Cubic NaLiSiH6 from first principles

The formula and the starting structure were drawn at random, so another structure may well be more stable.

How was it computed?
PBE: plane-wave DFT (VASP), gave the structure
HSE06@PBE: hybrid DFT (GPAW), at the PBE geometry
PET-OMAD-S: machine-learned potential, relaxed for itself
r2SCAN: meta-GGA DFT (GPAW), relaxed for itself

Computing times, on virtual CPUs of a shared server
Method | k-points | One run
PBE (VASP) | 6×6×6 | not given
r2SCAN (GPAW) | 6×6×6 | 27 s on 2 CPUs
HSE06@PBE (GPAW) | 4×4×4 | 42 s on 1 CPU
PET-OMAD-S | n/a | under 1 s on 1 CPU
One run is the wall time to compute the 9-atom cell from scratch, at fixed geometry with those k-points, plus any analysis of its bands, orbitals and charges, which differs between methods.

Where are the atoms?
The crystal is cubic (F-43m). Its primitive cell in POSCAR format:
NaLiSiH6
1.0
0 4.3213 2.4949
0 0 4.9899
4.0742 1.4404 2.4949
H Li Na Si
6 1 1 1
Direct
0.7725 0.2275 0.7725
0.2275 0.2275 0.7725
0.7725 0.2275 0.2275
0.2275 0.7725 0.7725
0.2275 0.7725 0.2275
0.7725 0.7725 0.2275
0.5 0.5 0.5
0.75 0.75 0.75
0 0 0

What does the calculation predict?
Property | PBE | HSE06@PBE | PET-OMAD-S | r2SCAN
Band gap (eV) | 1.54 | 2.50 | n/a | 2.13
Formation energy (eV/atom) | −0.082 | n/a | −0.115 | −0.131
Volume per atom (Å³) | 9.76 | n/a | 9.63 | 9.47
Mean static permittivity | 9.2 | n/a | n/a | n/a
Bulk modulus (GPa) | 30 | n/a | 31 | n/a
Harmonic-mean electron mass (m_e) | 0.475 | n/a | n/a | 0.479

In PBE the gap is indirect; the valence edge is mainly H s; the conduction edge is mainly Si s.

What is known of its stability?
At 0 K, PBE finds it unstable, with imaginary vibration at the zone centre (down to 67i cm⁻¹), though r2SCAN finds no imaginary vibration at the zone centre.